Relaxed structures from a DFT study of gaseous Hf(NCO)2; name: bis(isocyanato)hafnium

They can include metastable forms and fragments. An ion may have rearranged or come apart. Learned potentials proposed many of the starting structures.

The neutral form of Hf(NCO)2 (2 C, 1 Hf, 2 N and 2 O atoms, singlet), relaxed in ωB97X-D3(BJ):
7
pbc="F F F"
Hf 0.08 0.694 -0.631
O -3.639 -1.557 -1.134
C -2.677 -0.905 -1.083
N -1.683 -0.22 -1.041
O 3.518 0.531 2.07
C 2.648 0.657 1.308
N 1.752 0.8 0.511

The cation of Hf(NCO)2 (2 C, 1 Hf, 2 N and 2 O atoms, charge +1, doublet), relaxed in ωB97X-D3(BJ):
7
pbc="F F F"
Hf 0.182 1.191 -1.159
O -2.959 -1.644 -0.518
C -2.18 -0.845 -0.774
N -1.356 0.016 -1.06
O 2.71 0.028 2.091
C 2.114 0.414 1.193
N 1.489 0.84 0.228

The anion of Hf(NCO)2 (2 C, 1 Hf, 2 N and 2 O atoms, charge -1, doublet), relaxed in ωB97X-D3(BJ):
7
pbc="F F F"
Hf -0.002 -0.006 0.008
O -3.967 -1.188 -1.786
C -2.924 -0.869 -1.32
N -1.876 -0.548 -0.852
O 3.971 1.197 1.771
C 2.925 0.871 1.317
N 1.873 0.543 0.862
